Relaxed structures: P-3m1 MgO2H2(0001) on Fm-3m Rb2Te(111)

4 cells of MgO2H2(0001) on 1 of Rb2Te(111), with [1-210] along [10-1]; the film is strained by −3.8% and −3.8% in the plane and +1.5% along its normal. The learned potential PET-MAD placed the film on the substrate, for up to three pairs of terminations. DFT then relaxed up to 6 Å on each side of the interface, with the rest of the substrate held and the rest of the film rigid, and the same atoms of each slab alone.

The interface (32 H, 16 Mg, 32 O, 8 Rb and 4 Te atoms), relaxed in r2SCAN+rVV10:
92
Lattice="6.0023 0 0 -3.0011 5.1981 0 0 0 50.4" pbc="T T F"
Rb -0.002 3.47 7.008
Te -0.002 0.004 8.189
Rb 3.005 1.74 9.456
Rb 0 0 11.891
Te 3.001 1.733 13.116
Rb 0 3.465 14.341
Rb 3.001 1.733 16.792
Te 0 3.465 18.017
Rb 0 0 19.242
Rb 0 3.461 21.668
Te 3.001 5.193 22.873
Rb 3.001 1.727 23.987
H 0.01 3.468 25.319
H 1.111 0.616 25.426
H 4.913 0.652 25.425
H 2.983 3.921 25.425
O 1.472 0.837 26.293
O 4.54 0.852 26.293
O 0.004 3.464 26.274
O 2.995 3.499 26.293
Mg -1.489 2.606 27.324
Mg 1.489 2.599 27.326
Mg 0.006 5.183 27.326
Mg -2.999 5.195 27.496
O 3.003 1.73 28.353
O -0.003 1.755 28.462
O -1.475 4.319 28.463
O 1.481 4.314 28.465
H 2.979 1.704 29.312
H 0.119 1.838 29.411
H -1.491 4.168 29.411
H 1.422 4.435 29.415
H 1.507 0.738 30.045
H 4.587 0.984 30.048
H 0.042 3.507 30.04
H 2.897 3.465 30.043
O 1.505 0.865 30.997
O 4.506 0.865 30.997
O 0.004 3.464 30.997
O 3.005 3.464 30.997
Mg -1.496 2.598 32.064
Mg 1.505 2.598 32.064
Mg -2.997 5.197 32.064
Mg 0.004 5.197 32.064
O 0.005 1.732 33.131
O 3.006 1.732 33.131
O -1.496 4.331 33.131
O 1.505 4.331 33.131
H 0.005 1.733 34.094
H 3.006 1.733 34.094
H -1.495 4.332 34.094
H 1.506 4.332 34.094
H 1.505 0.867 34.676
H 4.506 0.867 34.676
H 0.005 3.466 34.676
H 3.006 3.466 34.676
O 1.505 0.865 35.639
O 4.506 0.865 35.639
O 0.004 3.464 35.639
O 3.005 3.464 35.639
Mg -1.496 2.598 36.706
Mg 1.505 2.598 36.706
Mg -2.997 5.197 36.706
Mg 0.004 5.197 36.706
O 0.005 1.732 37.774
O 3.006 1.732 37.774
O -1.496 4.331 37.774
O 1.505 4.331 37.774
H 0.005 1.733 38.737
H 3.006 1.733 38.737
H -1.495 4.332 38.737
H 1.506 4.332 38.737
H 1.513 0.866 39.358
H 4.515 0.866 39.358
H 0.013 3.465 39.358
H 3.014 3.465 39.358
O 1.518 0.867 40.316
O 4.519 0.867 40.316
O 0.017 3.466 40.316
O 3.018 3.466 40.316
Mg 0.016 0 41.393
Mg 3.017 0 41.393
Mg -1.485 2.599 41.393
Mg 1.517 2.599 41.393
O 0.016 1.732 42.448
O 3.017 1.732 42.448
O -1.484 4.331 42.448
O 1.517 4.331 42.448
H 0.022 1.741 43.401
H 3.023 1.741 43.401
H -1.479 4.34 43.401
H 1.522 4.34 43.401

The strained slab of P-3m1 MgO2H2(0001) alone (32 H, 16 Mg and 32 O atoms), relaxed in r2SCAN+rVV10:
80
Lattice="6.0023 0 0 -3.0011 5.1981 0 0 0 32" pbc="T T F"
H 1.52 0.87 6.974
H 4.509 0.854 6.974
H 0.005 3.453 6.974
H 3.018 3.469 6.974
O 1.508 0.865 7.928
O 4.507 0.862 7.928
O 0.005 3.461 7.928
O 3.009 3.464 7.927
Mg -1.495 2.595 8.988
Mg 1.507 2.597 8.988
Mg -2.994 5.196 8.988
Mg 0.006 5.194 8.989
O 0.007 1.73 10.059
O 3.007 1.729 10.06
O -1.495 4.328 10.059
O 1.507 4.329 10.059
H -0.012 1.681 11.017
H 3.043 1.784 11.017
H 1.471 4.282 11.017
H -1.472 4.381 11.017
H 4.484 0.82 11.654
H 1.543 0.916 11.655
H -0.03 3.417 11.655
H 3.026 3.517 11.655
O 1.506 0.866 12.612
O 4.507 0.866 12.612
O 0.005 3.465 12.612
O 3.006 3.465 12.612
Mg 0.005 -0.001 13.68
Mg 3.007 -0.001 13.68
Mg -1.495 2.599 13.68
Mg 1.506 2.599 13.68
O 0.006 1.732 14.747
O 3.007 1.732 14.747
O -1.495 4.331 14.747
O 1.506 4.331 14.747
H 0.006 1.734 15.71
H 3.007 1.734 15.71
H -1.494 4.333 15.71
H 1.507 4.333 15.71
H 1.506 0.867 16.292
H 4.508 0.867 16.292
H 0.006 3.466 16.292
H 3.007 3.466 16.292
O 1.506 0.866 17.255
O 4.507 0.866 17.255
O 0.005 3.465 17.255
O 3.006 3.465 17.255
Mg 0.005 -0.001 18.322
Mg 3.007 -0.001 18.322
Mg -1.495 2.599 18.322
Mg 1.506 2.599 18.322
O 0.006 1.732 19.389
O 3.007 1.732 19.389
O -1.495 4.331 19.389
O 1.506 4.331 19.389
H 0.006 1.734 20.352
H 3.007 1.734 20.352
H -1.494 4.333 20.352
H 1.507 4.333 20.352
H 1.515 0.866 20.974
H 4.516 0.866 20.974
H 0.014 3.465 20.974
H 3.015 3.465 20.974
O 1.519 0.868 21.932
O 4.52 0.868 21.932
O 0.018 3.467 21.932
O 3.019 3.467 21.932
Mg 0.017 0 23.008
Mg 3.018 0 23.008
Mg -1.483 2.599 23.008
Mg 1.518 2.599 23.008
O 0.017 1.733 24.063
O 3.018 1.733 24.063
O -1.483 4.332 24.063
O 1.518 4.332 24.063
H 0.023 1.741 25.017
H 3.024 1.741 25.017
H -1.478 4.34 25.017
H 1.523 4.34 25.017
